Relaxed point defects in CaBiMgTaO6 (Pc)

Each is one defect in a periodic cell, named by the atoms that it adds and removes. Nearby atoms may have rearranged, and its site needn't be the most stable one. Unless it was free, the lattice is the bulk crystal's, which may come from another functional.

Ta in place of one Bi atom (Bi7Ca8Mg8O48Ta9, charge +1, atomic moments summing to 0.8 μB), loosely relaxed in r2SCAN:
80
Lattice="-10.9417 0 -0.0144 -5.4542 5.685 7.849 5.4542 5.685 -7.849" pbc="T T T"
O -3.878 5.457 -6.294
O 1.715 5.386 -6.185
Mg -5.522 4.278 -5.903
Mg -0.085 4.256 -5.829
O -1.325 5.982 -5.352
O -6.506 6.149 -5.334
Ca 2.679 4.539 -3.974
O 2.089 6.856 -3.965
O -3.881 6.972 -3.981
Ta -5.781 7.475 -4.009
O -5.018 4.02 -3.897
O 0.395 4.161 -3.854
Ca -2.765 4.585 -3.95
Bi -0.184 7.352 -3.937
O -6.964 8.528 -2.698
O -6.364 6.092 -2.648
O -1.186 5.977 -2.39
O -7.214 3.281 -2.283
O -1.737 8.874 -2.262
O -1.75 3.221 -2.248
Ta -5.536 4.242 -2.026
Ta -0.107 4.259 -1.992
Mg -8.294 7.111 -2.004
Ta -5.626 9.892 -1.959
Mg -2.901 7.136 -1.949
O -9.414 5.424 -1.565
O -3.91 5.383 -1.565
O 1.033 8.373 -1.566
O -4.505 2.664 -1.542
O 0.972 2.685 -1.537
O -4.49 8.342 -1.401
Bi -8.199 9.764 -0.161
Ca -5.449 1.121 -0.058
Bi -8.374 4.052 -0.071
Bi -2.862 4.07 -0.095
O -6.113 4.553 -0.103
Bi -2.881 9.673 -0.138
Ca -0.024 1.119 -0.044
O -7.743 1.523 0.048
O -0.645 4.539 -0.04
Ca -0.011 6.842 -0.048
O -7.753 7.271 0.007
O -0.641 10.162 -0.016
O -2.325 1.509 0.075
Ca -5.435 6.802 0.06
O -2.313 7.267 0.068
O -5.951 10.208 0.059
O -9.901 2.557 1.494
O -9.291 5.415 1.544
O -4.402 2.517 1.648
O -3.829 5.416 1.553
O -9.986 8.087 1.712
O -4.44 8.16 1.72
Ta -8.351 1.439 1.868
Ta -2.851 1.416 1.937
Mg -10.987 4.256 1.937
Ta -8.259 7.137 1.9
Mg -5.557 4.261 1.971
Ta -2.792 7.12 1.956
O -6.65 5.983 2.339
O -12.136 5.933 2.37
O -7.207 8.702 2.425
O -1.715 8.714 2.412
O -12.524 2.905 2.516
O -7.236 2.993 2.453
Bi -10.991 7.391 3.756
Ca -8.236 4.556 3.924
Ca -2.719 4.555 3.888
O -8.798 6.871 3.857
O -3.345 6.867 3.898
Bi -5.582 7.301 3.862
O -10.474 3.795 3.959
O -5.048 4.173 3.984
O -12.111 5.814 5.443
O -6.597 5.953 5.493
Ta -5.521 4.285 5.875
Mg -13.745 7.117 5.857
Mg -8.279 7.102 5.866
O -9.439 5.374 6.196
O -14.932 5.464 6.305

Bi in place of one O atom (Bi9Ca8Mg8O47Ta8, charge +1), loosely relaxed in r2SCAN:
80
Lattice="-10.9417 0 -0.0144 -5.4542 5.685 7.849 5.4542 5.685 -7.849" pbc="T T T"
O -3.742 5.533 -6.552
O 1.245 5.606 -6.47
Mg -0.28 4.348 -5.913
Bi -6.451 4.795 -5.886
O -1.283 6.071 -5.443
Bi -5.67 7.272 -4.201
O 2.15 6.752 -4.019
O -3.368 6.945 -3.984
O 0.153 4.316 -3.846
Bi -0.064 7.323 -3.806
O -4.591 3.99 -3.737
Ca 2.477 4.392 -3.587
Ca -2.415 4.798 -3.62
O -6.575 5.795 -2.511
O -1.715 8.868 -2.412
O -7.017 3.099 -2.26
O -7.26 8.886 -2.299
O -1.117 6.059 -2.193
O -1.715 3.228 -2.082
Mg -2.806 1.432 -1.971
Ta -5.447 4.221 -2.031
Mg -8.219 7.031 -2.024
Ta -0.038 4.286 -1.864
Mg -2.852 7.241 -1.912
O 1.051 2.687 -1.76
O 0.928 8.275 -1.707
O -9.406 5.414 -1.635
O -3.881 5.464 -1.495
O -4.496 8.419 -1.497
O -4.357 2.683 -1.361
Bi -8.264 9.637 -0.356
Ca -10.76 1.207 -0.213
O -0.644 10.365 -0.249
Ca -5.598 1.17 -0.104
Bi -2.871 4 -0.08
O -6.001 4.504 -0.059
Ca -0.068 6.846 -0.097
O -6.176 10.217 -0.13
O -7.866 1.701 -0.018
Bi -8.128 3.985 0.031
O -0.539 4.505 0.011
Ca -5.435 6.799 -0.012
O -7.737 7.18 -0.021
Bi -3.144 9.831 0.003
O -2.179 1.426 0.109
O -2.291 7.443 0.141
O -3.876 5.484 1.513
O -4.458 2.571 1.567
O -9.21 5.32 1.625
O -10.01 7.872 1.629
O -4.427 8.349 1.613
O -10.012 2.464 1.676
Ta -2.966 1.438 1.871
Ta -8.287 1.454 1.947
Mg -11.028 4.243 1.934
Mg -5.516 4.29 1.939
Ta -8.251 6.998 1.872
Ta -2.882 7.112 1.954
O -7.298 3.185 2.146
O -6.527 6.073 2.248
O -7.561 8.919 2.262
Mg -9.467 9.575 2.28
O -1.808 2.972 2.403
O -12.234 5.915 2.354
O -12.787 8.473 2.929
Ca -8.213 4.56 3.847
O -8.622 6.882 3.834
Bi -11.073 7.164 3.793
O -5.073 4.077 3.889
O -10.528 4.336 3.902
Ca -2.799 4.56 3.877
O -3.59 6.791 3.875
Bi -5.678 7.395 3.883
O -12.151 5.913 5.419
O -6.54 5.99 5.354
Ta -11.019 4.257 5.735
Ta -5.587 4.273 5.779
Mg -13.733 7.097 5.799
O -14.838 5.365 6.147
O -9.489 5.469 6.218

Bi in place of one O atom (Bi9Ca8Mg8O47Ta8, charge +3), loosely relaxed in r2SCAN:
80
Lattice="-10.9417 0 -0.0144 -5.4542 5.685 7.849 5.4542 5.685 -7.849" pbc="T T T"
O 1.652 5.36 -6.375
O -3.856 5.423 -6.264
Ta -2.769 7.041 -5.959
Ta 2.666 7.014 -5.965
Mg -5.495 4.294 -5.91
O -6.604 6.018 -5.614
O -1.25 5.836 -5.445
Ca 2.673 4.288 -4.213
O 2.156 6.712 -4.093
Bi -5.444 7.37 -4.118
Ca -2.802 4.47 -3.989
O -3.337 6.866 -3.971
O 0.442 4.122 -3.84
O -5.157 4.242 -3.806
Bi -0.388 7.019 -3.788
Mg -8.86 8.245 -2.975
O -1.588 2.984 -2.395
O -1.496 5.677 -2.434
O -1.58 8.734 -2.31
O -7.298 9.134 -2.311
O -7.218 3.432 -2.236
Mg -2.939 7.019 -1.95
Ta -5.51 9.899 -1.95
Mg -8.227 1.524 -1.933
Ta -5.381 4.029 -1.881
Ta -0.16 4.187 -1.944
O 0.947 5.903 -1.791
O -4.405 2.486 -1.625
O -4.214 5.494 -1.558
O -4.547 8.272 -1.566
Bi -7.884 6.047 -1.54
O -9.834 2.801 -1.425
O -9.853 8.485 -1.303
Bi -2.788 9.675 -0.101
Bi -8.331 9.757 -0.134
O -5.997 10.123 -0.052
O -0.608 10.219 -0.08
Ca -5.385 1.024 -0.031
Ca -10.902 1.136 0.015
O -7.676 1.353 0.043
O -2.239 1.572 -0.005
O -6.005 4.39 0.022
O -0.588 4.453 -0.001
O -2.402 7.132 0.015
Ca -10.983 6.898 0.081
Bi -8.249 3.884 0.21
Ca -5.249 6.718 0.197
O -7.551 7.345 0.153
Bi -2.773 3.946 0.294
O -4.334 2.498 1.483
O -9.289 5.449 1.54
O -9.755 8.236 1.688
O -4.378 8.207 1.731
O -9.974 2.403 1.806
O -3.773 5.432 1.77
Ta -2.725 7.17 1.926
Mg -5.539 9.898 1.949
Mg -10.969 4.27 1.955
Ta -8.23 7.07 2.025
Mg -5.426 4.12 2.136
O -1.625 8.766 2.114
O -1.835 3.139 2.287
O -12.017 6.029 2.309
O -6.632 5.87 2.422
O -7.066 8.59 2.534
O -7.065 2.861 2.552
Bi -5.555 7.408 3.835
O -10.534 4.018 3.948
Ca -13.448 4.923 3.863
O -8.835 6.8 3.904
O -3.076 7.176 3.907
Bi -10.995 7.319 3.869
Ca -8.201 4.462 3.955
O -4.655 3.884 4.107
O -6.607 5.819 5.335
O -11.903 6.031 5.467
Ta -5.521 4.311 5.855
Mg -8.183 7.022 5.876
O -9.318 5.315 6.23
O -14.892 5.523 6.267

Bi in place of one O atom (Bi9Ca8Mg8O47Ta8, charge +5), loosely relaxed in r2SCAN:
80
Lattice="-10.9417 0 -0.0144 -5.4542 5.685 7.849 5.4542 5.685 -7.849" pbc="T T T"
O -4.055 5.473 -6.375
O 2.26 5.298 -6.04
Bi -6.239 4.902 -5.759
O -1.321 5.962 -5.502
O -4.794 4.104 -3.974
O 2.021 6.868 -3.972
O -3.296 7.007 -3.959
Bi -0.217 7.277 -3.965
O 0.127 4.266 -3.853
Bi -5.423 7.528 -3.768
Ca 2.41 4.402 -3.745
Ca -2.473 4.823 -3.547
O -6.583 5.87 -2.511
O -7.085 3.14 -2.336
O -7.259 8.932 -2.268
O -1.092 6.07 -2.219
O -1.766 8.935 -2.247
O -1.726 3.222 -2.084
Ta -5.53 4.256 -2.049
Mg -8.277 7.04 -2.039
Ta -0.036 4.306 -1.874
Mg -2.819 7.198 -1.913
O -4.633 8.248 -1.775
O 1.049 2.715 -1.706
O -4.412 2.691 -1.565
O -9.385 5.394 -1.603
O -3.887 5.425 -1.614
O 0.996 8.421 -1.49
Bi -8.299 9.602 -0.444
Ca 0.028 1.249 -0.263
Ca -5.646 1.27 -0.207
Bi -2.845 3.982 -0.187
Bi -8.237 3.99 -0.056
O -6.029 4.47 -0.118
Ca -0.112 6.885 -0.053
Bi -3.003 9.698 -0.127
O -5.898 10.2 -0.071
O -7.901 1.554 -0.022
O -0.609 4.513 -0.006
Ca -5.444 6.8 -0.035
O -7.758 7.208 -0.024
O -0.802 10.23 -0.011
O -2.3 1.52 0.142
O -2.401 7.394 0.072
O -4.626 2.417 1.593
O -10.007 2.459 1.607
O -9.264 5.298 1.563
O -3.88 5.464 1.555
O -9.978 7.963 1.642
O -4.491 8.244 1.695
Ta -8.232 6.905 1.841
Ta -8.358 1.467 1.87
Mg -11.063 4.227 1.924
Mg -5.562 4.267 1.921
Ta -2.91 7.066 1.93
Mg -5.76 9.89 1.948
Ta -2.995 1.608 1.957
O -7.305 3.085 2.203
O -12.193 5.989 2.341
O -6.578 5.993 2.289
Mg -9.137 9.503 2.307
O -1.819 3.015 2.432
O -7.403 8.753 2.371
O -12.646 8.716 2.516
Bi -11.01 7.339 3.697
O -8.739 6.833 3.804
O -10.577 4.099 3.927
O -5.1 4.085 3.933
Ca -8.254 4.517 3.871
Ca -2.768 4.615 3.889
O -3.428 6.941 3.874
Bi -5.636 7.419 3.855
O -12.114 5.944 5.472
O -6.526 6.01 5.492
Ta -5.584 4.295 5.756
Ta -11.016 4.421 5.838
Mg -13.755 7.127 5.799
Mg -8.274 7.115 5.828
O -9.384 5.421 6.132
O -14.896 5.401 6.197

Bi in place of one O atom (Bi9Ca8Mg8O47Ta8, charge -1), loosely relaxed in r2SCAN:
80
Lattice="-10.9417 0 -0.0144 -5.4542 5.685 7.849 5.4542 5.685 -7.849" pbc="T T T"
O -3.857 5.438 -6.341
O 1.496 5.52 -6.23
Ta -2.806 7.087 -5.906
O -6.718 5.905 -5.715
O -1.244 5.958 -5.447
Ca -2.742 4.51 -3.959
Ca 2.726 4.553 -4.022
O -3.327 6.81 -3.984
Bi -0.055 7.362 -3.976
O 0.478 3.927 -3.913
O -5.101 4.167 -3.928
O 2.322 6.884 -3.945
Bi -5.42 7.485 -3.657
O -0.963 5.809 -2.568
O -1.47 8.572 -2.583
O -7.189 3.254 -2.353
O -1.698 3.167 -2.282
O -7.265 9.067 -2.301
O -6.485 6.006 -2.204
Mg -8.346 1.507 -2.011
Mg -2.846 1.502 -2.009
Ta -0.036 4.165 -1.989
Ta -5.522 4.254 -2.016
Mg -2.449 6.851 -1.997
Mg -8.219 7.117 -1.979
Ta -0.068 9.868 -2.029
O -9.36 5.318 -1.661
O -3.795 5.252 -1.7
O 1.024 8.216 -1.734
O -4.459 2.693 -1.55
O 0.994 2.573 -1.501
Bi -4.345 8.266 -1.048
Bi -2.814 4.019 -0.068
O -0.527 4.444 -0.077
Ca -10.671 6.754 -0.081
Bi -8.401 9.739 -0.128
O -0.301 9.96 -0.076
Bi -2.701 10.422 -0.077
O -6.357 10.501 -0.062
Ca -10.879 1.067 0.044
O -7.821 1.636 0.031
O -2.274 1.584 0.038
Bi -8.361 3.956 -0.023
O -6.065 4.257 -0.024
O -1.972 6.878 0.03
Ca -5.499 1.339 0.082
O -7.956 7.173 0.071
Ca -5.806 6.444 0.347
O -3.885 5.42 1.517
O -9.848 2.557 1.646
O -9.362 5.41 1.592
O -4.354 2.542 1.678
Ta -2.755 7.102 1.733
O -9.997 8.123 1.744
O -4.595 8.009 1.803
Mg -10.996 9.946 1.909
Mg -5.586 9.974 1.883
Ta -2.684 1.523 2.035
Mg -5.515 4.168 2.005
Mg -11.01 4.277 1.963
Ta -8.331 7.103 2.015
O -1.732 3.152 2.322
O -6.758 5.886 2.35
O -7.23 8.701 2.33
O -1.788 8.729 2.264
O -7.16 2.993 2.379
O -12.208 5.97 2.407
Bi -5.404 7.377 3.743
Bi -11.129 7.458 3.738
Ca -2.778 4.671 3.839
O -3.284 6.958 3.824
O -5 4.243 3.932
Ca -8.188 4.502 3.909
O -8.851 6.896 3.908
O -10.567 4.324 3.987
O -12.206 6.19 5.395
O -6.889 5.61 5.681
Ta -11.201 4.644 5.8
O -14.866 5.412 6.187
O -9.645 5.748 6.372

Bi in place of one O atom (Bi9Ca8Mg8O47Ta8, charge -3), relaxed in r2SCAN:
80
Lattice="-10.9417 0 -0.0144 -5.4542 5.685 7.849 5.4542 5.685 -7.849" pbc="T T T"
O -3.877 5.452 -6.362
O 1.453 5.57 -6.287
Mg -0.14 4.314 -5.962
Ta -2.787 7.057 -5.916
O -6.736 5.839 -5.712
O -1.255 5.958 -5.474
O -3.331 6.821 -4.002
O 2.321 6.879 -3.971
O 0.496 3.987 -3.913
O -4.992 4.135 -3.894
Ca -2.693 4.528 -3.933
Ca -8.163 4.583 -3.91
Bi 0.073 7.413 -3.864
Bi -5.463 7.468 -3.761
O -1.523 8.64 -2.57
O -0.958 5.842 -2.521
O -7.1 3.155 -2.358
O -1.673 3.206 -2.28
O -6.52 5.923 -2.298
O -7.365 9.056 -2.294
Mg -8.39 1.504 -2.027
Ta -5.472 4.225 -2.013
Ta -0.01 4.184 -1.983
Mg -2.465 6.899 -2.01
Mg -8.202 7.108 -1.992
Mg -2.796 1.487 -1.917
O 0.967 8.129 -1.805
O -9.313 5.304 -1.683
O -3.788 5.285 -1.697
O 0.978 2.562 -1.509
O -4.376 2.749 -1.409
Bi -4.49 8.229 -1.154
Bi -8.355 9.683 -0.218
O -0.451 4.468 -0.066
O -0.268 9.811 -0.054
O -6.349 10.529 -0.114
Ca -10.903 1.027 0.042
O -7.792 1.634 0.011
Bi -2.787 4.153 -0.012
O -6.085 4.269 -0.023
Ca -10.692 6.761 -0.049
O -2.009 6.819 0.003
Ca -5.453 1.327 0.108
O -2.208 1.684 0.052
Bi -8.355 3.927 0.074
O -7.956 7.177 0.065
Bi -2.679 9.938 0.192
Ca -5.821 6.427 0.39
O -3.92 5.486 1.508
O -9.863 2.544 1.601
O -9.337 5.413 1.649
O -4.342 2.572 1.675
Ta -2.811 7.295 1.691
O -9.99 8.092 1.776
O -4.711 8.052 1.795
Ta -2.694 1.478 1.93
Mg -11.027 4.286 1.949
Mg -5.529 4.169 2.015
Mg -10.931 9.918 1.967
Ta -8.328 7.127 2.056
O -7.239 3.057 2.312
O -1.735 3.122 2.332
O -12.195 6.023 2.336
O -7.252 8.759 2.287
O -6.734 5.876 2.358
O -12.552 8.653 2.579
Ca -2.783 4.71 3.75
O -3.379 7 3.777
Bi -11.185 7.386 3.762
Bi -5.482 7.414 3.752
O -4.98 4.14 3.945
O -10.589 4.292 3.938
Ca -8.211 4.544 3.928
O -8.649 6.95 3.937
O -12.427 6.051 5.238
O -6.731 5.735 5.604
Ta -5.578 4.236 5.844
Ta -11.198 4.71 5.754
O -14.924 5.419 6.226
O -9.778 5.85 6.164

Bi in place of one O atom (Bi9Ca8Mg8O47Ta8, charge +2, atomic moments summing to 0.8 μB), loosely relaxed in r2SCAN:
80
Lattice="-10.9417 0 -0.0144 -5.4542 5.685 7.849 5.4542 5.685 -7.849" pbc="T T T"
O 1.626 5.315 -6.356
O -3.909 5.466 -6.298
Mg -5.505 4.28 -5.891
Ta 2.624 7.017 -5.926
O -6.691 5.938 -5.465
O -1.249 5.87 -5.516
Ca 2.603 4.291 -4.166
O 1.891 6.631 -4.079
Bi -5.501 7.374 -4.13
O -3.271 6.888 -3.974
Ca -2.757 4.523 -3.888
Bi -0.417 7.136 -3.946
O 0.358 4.101 -3.826
O -5.093 4.239 -3.802
Mg 2.069 8.257 -3.012
O -1.237 5.843 -2.35
O -7.217 3.307 -2.269
O -1.669 8.834 -2.335
O -7.349 9.237 -2.274
O -1.752 3.11 -2.235
Mg -2.878 7.073 -1.952
Mg -8.257 1.476 -1.949
Ta -5.457 4.1 -1.886
Ta -0.127 4.147 -1.927
Ta -5.523 9.929 -1.947
Bi -7.532 6.384 -1.758
O -4.485 2.489 -1.655
O 0.976 2.604 -1.53
O -3.99 5.378 -1.52
O -4.596 8.262 -1.548
O -9.61 5.35 -1.405
O -9.959 8.412 -1.382
Bi -8.351 9.702 -0.151
Bi -2.821 9.713 -0.076
O -6.056 10.176 -0.055
O -0.626 10.21 -0.062
Ca -10.926 1.115 -0.022
Ca -5.456 1.089 -0.008
O -7.741 1.519 0.031
Bi -8.196 4.013 -0.001
O -0.692 4.408 0.044
Ca -10.916 6.782 0.003
O -2.354 7.181 0.017
O -2.286 1.493 0.051
Bi -2.851 3.956 0.07
O -5.842 4.235 0.079
Ca -5.186 6.633 0.224
O -7.386 7.402 0.189
O -9.225 5.445 1.526
O -4.379 2.444 1.591
O -9.745 8.214 1.608
O -9.933 2.48 1.685
O -3.705 5.405 1.7
O -4.368 8.181 1.734
Ta -8.286 1.382 1.872
Mg -10.95 4.271 1.95
Ta -2.673 7.166 1.914
Mg -5.565 9.888 1.935
Ta -8.192 7.101 1.99
Mg -5.427 4.134 2.099
O -1.622 8.757 2.201
O -12.003 6.025 2.324
O -7.171 2.965 2.406
O -6.574 5.894 2.414
O -1.816 2.951 2.576
O -7.102 8.636 2.573
Ca -13.439 4.913 3.828
Bi -5.51 7.378 3.839
Ca -8.214 4.504 3.89
O -8.797 6.822 3.884
O -3.15 7.11 3.89
Bi -10.965 7.351 3.915
O -10.543 4.062 3.965
O -4.685 3.926 4.083
O -6.594 5.877 5.384
O -11.922 6.062 5.464
Ta -5.558 4.303 5.858
Mg -8.217 7.04 5.883
O -9.354 5.341 6.249
O -14.899 5.47 6.292

Bi in place of one O atom (Bi9Ca8Mg8O47Ta8, charge +4, atomic moments summing to 0.8 μB), loosely relaxed in r2SCAN:
80
Lattice="-10.9417 0 -0.0144 -5.4542 5.685 7.849 5.4542 5.685 -7.849" pbc="T T T"
O 1.608 5.317 -6.357
O -3.836 5.389 -6.305
Ta 2.637 6.945 -5.997
Ta -2.777 6.979 -5.905
O -6.588 6.007 -5.634
O -1.237 5.845 -5.438
Bi -5.49 7.43 -4.208
Ca 2.602 4.19 -4.124
O 2.064 6.561 -4.028
O -3.298 6.856 -3.952
Ca -2.763 4.47 -3.88
O 0.358 4.137 -3.767
O -5.165 4.272 -3.787
Bi -0.369 7.113 -3.835
Mg 2.146 8.42 -3.463
O -1.623 8.79 -2.399
O -1.199 5.869 -2.279
O -7.305 9.105 -2.332
O -1.713 3.112 -2.214
O -7.276 3.401 -2.138
Mg -8.256 1.513 -1.918
Ta -5.464 4.112 -1.887
Ta -0.118 4.122 -1.881
Bi -7.76 6.526 -1.866
Mg -2.9 7.059 -1.942
Ta -5.494 9.905 -1.93
O 1.035 8.299 -1.66
O -4.5 2.538 -1.588
O -4.027 5.385 -1.473
O -4.555 8.277 -1.506
O -9.946 2.625 -1.439
O -9.452 5.347 -1.312
Bi -8.372 9.659 -0.192
Bi -2.711 9.677 -0.087
O -6.143 10.146 -0.051
O -0.476 10.084 -0.121
Ca -10.903 1.037 -0.002
Ca -5.46 1.042 -0.009
O -2.255 1.492 0.027
O -6.042 4.45 0.037
Ca 0.007 6.849 -0.036
O -2.352 7.255 0.002
O -7.769 1.536 0.073
Bi -8.232 3.884 0.107
Bi -2.849 3.993 0.123
O -0.672 4.464 0.067
Ca -5.256 6.708 0.211
O -7.534 7.255 0.164
O -4.351 2.453 1.565
O -9.23 5.387 1.643
O -9.782 8.181 1.644
O -3.718 5.455 1.668
O -9.977 2.412 1.772
O -4.394 8.189 1.756
Ta -2.698 7.19 1.906
Mg -10.936 9.946 1.944
Mg -5.571 9.876 1.949
Mg -10.961 4.32 1.974
Ta -8.238 7.055 2.006
Mg -5.457 4.159 2.065
O -1.659 8.818 2.109
O -12.018 6.057 2.343
O -7.177 2.943 2.384
O -6.594 5.901 2.446
O -7.1 8.59 2.58
O -1.923 2.954 2.681
Bi -5.544 7.356 3.811
Ca -8.213 4.497 3.889
Ca -13.41 5.057 3.933
O -8.825 6.836 3.929
O -3.09 7.24 3.899
Bi -10.967 7.34 3.909
O -10.542 4.03 3.97
O -4.695 4.065 3.971
O -6.596 5.845 5.404
O -11.922 6.05 5.485
Ta -5.508 4.284 5.774
Mg -8.219 7.035 5.898
O -14.827 5.443 6.221
O -9.384 5.343 6.275

Bi in place of one O atom (Bi9Ca8Mg8O47Ta8, charge -2, atomic moments summing to 0.8 μB), loosely relaxed in r2SCAN:
80
Lattice="-10.9417 0 -0.0144 -5.4542 5.685 7.849 5.4542 5.685 -7.849" pbc="T T T"
O -3.877 5.455 -6.361
O 1.463 5.553 -6.275
Mg -0.143 4.309 -5.953
Ta -2.793 7.053 -5.917
O -6.745 5.852 -5.713
O -1.25 5.966 -5.464
O -3.322 6.826 -4.001
O 2.305 6.88 -3.962
O 0.482 3.97 -3.907
O -5.023 4.137 -3.913
Ca -2.707 4.524 -3.929
Ca -8.178 4.578 -3.942
Bi 0.033 7.41 -3.888
Bi -5.449 7.46 -3.752
O -1.514 8.633 -2.579
O -0.947 5.841 -2.531
O -7.101 3.159 -2.398
O -1.69 3.204 -2.251
O -6.518 5.935 -2.283
O -7.331 9.064 -2.279
Mg -8.372 1.503 -2.012
Mg -2.808 1.475 -1.951
Ta -5.485 4.24 -2.015
Ta -0.002 4.187 -1.973
Mg -2.448 6.892 -2.009
Mg -8.206 7.11 -1.987
O 0.979 8.161 -1.794
O -9.326 5.308 -1.67
O -3.78 5.264 -1.716
O 0.981 2.563 -1.514
O -4.396 2.721 -1.451
Bi -4.459 8.21 -1.12
Bi -8.34 9.69 -0.208
Bi -2.793 4.034 -0.076
O -0.485 4.47 -0.066
Ca -10.674 6.766 -0.067
O -0.319 9.871 -0.07
O -6.337 10.513 -0.085
Ca -10.894 1.039 0.037
O -7.802 1.633 0.014
O -2.229 1.651 0.048
O -6.074 4.268 -0.034
O -1.977 6.918 0.009
Ca -5.47 1.328 0.109
Bi -8.361 3.93 0.099
O -7.967 7.186 0.072
Bi -2.708 10.1 0.09
Ca -5.84 6.432 0.396
O -3.903 5.475 1.503
O -9.851 2.56 1.596
O -9.35 5.414 1.636
O -4.338 2.565 1.668
Ta -2.804 7.18 1.701
O -10.004 8.106 1.761
O -4.649 8.054 1.809
Mg -10.952 9.935 1.935
Ta -2.688 1.497 1.974
Mg -5.515 4.168 2.005
Mg -11.03 4.287 1.956
Ta -8.343 7.131 2.06
O -7.224 3.053 2.3
O -1.729 3.126 2.342
O -7.247 8.74 2.308
O -6.749 5.887 2.366
O -12.227 5.995 2.367
O -12.627 8.675 2.46
Bi -11.207 7.448 3.746
Ca -2.772 4.689 3.809
O -3.351 6.972 3.808
Bi -5.452 7.405 3.76
O -4.983 4.168 3.93
Ca -8.191 4.536 3.905
O -8.733 6.938 3.932
O -10.571 4.296 3.957
O -12.351 6.085 5.303
O -6.772 5.703 5.614
Ta -5.554 4.231 5.826
Ta -11.168 4.7 5.768
O -14.908 5.415 6.209
O -9.7 5.776 6.278

Bi in place of one Ca atom (Bi9Ca7Mg8O48Ta8, charge +1), loosely relaxed in r2SCAN:
80
Lattice="-10.9417 0 -0.0144 -5.4542 5.685 7.849 5.4542 5.685 -7.849" pbc="T T T"
O -3.85 5.423 -6.315
O 1.639 5.415 -6.304
O -6.656 5.977 -5.505
O -1.198 5.967 -5.485
Ca -8.192 4.555 -3.958
Ca -2.745 4.555 -3.956
O -3.36 6.868 -3.981
O 2.125 6.872 -3.969
Bi -5.58 7.314 -3.977
Bi -0.112 7.327 -4.007
O -5.042 4.14 -3.884
O 0.447 4.137 -3.883
O -6.562 5.955 -2.38
O -1.099 5.953 -2.385
O -7.183 3.206 -2.283
O -1.701 3.202 -2.291
O -7.19 8.894 -2.286
O -1.704 8.887 -2.313
Mg -2.81 1.436 -1.984
Ta -5.535 4.241 -2.004
Ta -0.084 4.281 -2.018
Mg -8.265 7.107 -1.973
Mg -2.802 7.116 -1.974
Ta -0.062 9.891 -2.021
O -4.478 2.647 -1.551
O 0.977 2.619 -1.559
O -9.394 5.389 -1.565
O -3.919 5.396 -1.557
O -4.474 8.335 -1.555
O 0.989 8.318 -1.547
Bi 0 1.101 -0.063
Bi -8.304 4.05 -0.069
Bi -2.843 4.058 -0.06
Bi -8.275 9.7 -0.065
Bi -2.872 9.72 -0.064
Ca -5.452 1.108 -0.047
O -7.763 1.542 0.037
O -2.275 1.539 0.032
O -6.087 4.498 -0.045
O -0.607 4.482 -0.05
Ca -10.913 6.792 -0.008
Ca -5.451 6.799 -0.037
O -7.757 7.231 0.037
O -2.28 7.223 0.039
O -6.076 10.174 -0.048
O -0.617 10.16 -0.036
O -9.282 5.411 1.548
O -9.906 2.491 1.621
O -4.447 2.464 1.643
O -3.816 5.41 1.552
O -4.431 8.167 1.633
O -9.905 8.155 1.651
Ta -8.24 1.431 1.917
Mg -10.997 4.255 1.946
Ta -8.252 7.116 1.92
Ta -2.786 7.121 1.915
Ta -2.807 1.438 1.951
Mg -5.523 4.261 1.951
Mg -10.997 9.917 1.958
Mg -5.523 9.936 1.953
O -7.197 3.029 2.383
O -1.742 3.035 2.363
O -12.114 5.972 2.354
O -6.642 5.972 2.383
O -7.209 8.731 2.358
O -1.734 8.716 2.383
Bi -11.025 7.328 3.839
Ca -13.633 4.578 3.869
Ca -8.201 4.568 3.877
O -8.799 6.873 3.878
O -3.337 6.87 3.879
Bi -5.542 7.344 3.859
O -10.498 4.135 3.956
O -5.005 4.134 3.969
O -12.018 5.954 5.467
O -6.509 5.977 5.53
Ta -10.995 4.25 5.829
Mg -13.7 7.115 5.859
O -14.858 5.401 6.312
O -9.379 5.395 6.288

Bi in place of one Mg atom (Bi9Ca8Mg7O48Ta8, charge +3), loosely relaxed in r2SCAN:
80
Lattice="-10.9417 0 -0.0144 -5.4542 5.685 7.849 5.4542 5.685 -7.849" pbc="T T T"
O 1.656 5.394 -6.267
O -3.846 5.425 -6.242
Mg -0.068 4.273 -5.896
O -6.664 5.978 -5.508
O -1.19 5.977 -5.504
Bi -5.493 7.413 -4.141
Ca 2.739 4.475 -4.041
Ca -2.768 4.569 -3.952
O -3.288 6.91 -3.97
Bi -0.224 7.349 -3.965
O 0.431 4.13 -3.858
O -5.077 4.155 -3.874
O 2.064 6.809 -3.939
O -6.586 5.98 -2.379
O -1.095 5.952 -2.361
O -7.229 8.91 -2.357
O -7.201 3.205 -2.282
O -1.727 3.187 -2.296
O -1.67 8.865 -2.3
Mg -8.292 1.432 -1.98
Ta -5.519 4.176 -1.995
Ta -0.138 4.208 -1.997
Bi -8.268 7.134 -1.964
Mg -2.82 7.11 -1.97
O -4.501 2.603 -1.574
O -3.947 5.378 -1.556
O -4.514 8.331 -1.558
O 0.995 2.689 -1.493
O -9.388 5.415 -1.478
O 0.968 8.265 -1.514
O -6.077 4.469 -0.052
O -6.098 10.203 -0.061
Ca -10.908 1.125 -0.02
Ca -5.468 1.12 0.002
O -7.791 1.509 0.04
O -2.282 1.516 0.018
Bi -8.28 3.967 -0.034
Bi -2.858 4.064 -0.026
O -0.644 4.502 -0.035
Ca -5.354 6.755 0.007
O -7.647 7.259 0.034
O -2.384 7.25 0.036
Bi -2.769 9.699 -0.041
O -0.579 10.145 -0.047
Ca -0.092 6.804 0.055
Bi -8.325 9.851 0.051
O -9.284 5.431 1.526
O -4.408 2.474 1.64
O -3.809 5.406 1.57
O -9.872 8.185 1.6
O -9.923 2.466 1.688
O -4.478 8.146 1.72
Ta -8.229 1.437 1.929
Ta -2.772 1.414 1.851
Mg -10.996 4.275 1.932
Ta -2.796 7.124 1.94
Mg -5.512 4.251 1.965
Ta -8.298 7.111 1.978
Mg -10.997 9.936 1.958
O -7.195 3.05 2.349
O -12.112 5.99 2.328
O -1.726 8.727 2.298
O -1.724 3.007 2.391
O -6.65 5.978 2.355
O -7.21 8.725 2.37
Bi -5.544 7.405 3.758
Ca -8.195 4.554 3.883
Ca -2.69 4.61 3.856
O -8.822 6.872 3.869
O -3.308 6.918 3.881
Bi -11.073 7.295 3.888
O -10.506 4.127 3.959
O -4.974 4.114 3.984
O -12.041 5.936 5.442
O -6.582 5.933 5.463
Ta -5.555 4.357 5.807
Ta -10.922 4.28 5.872
Mg -8.256 7.112 5.867
O -14.867 5.404 6.317
O -9.379 5.393 6.268
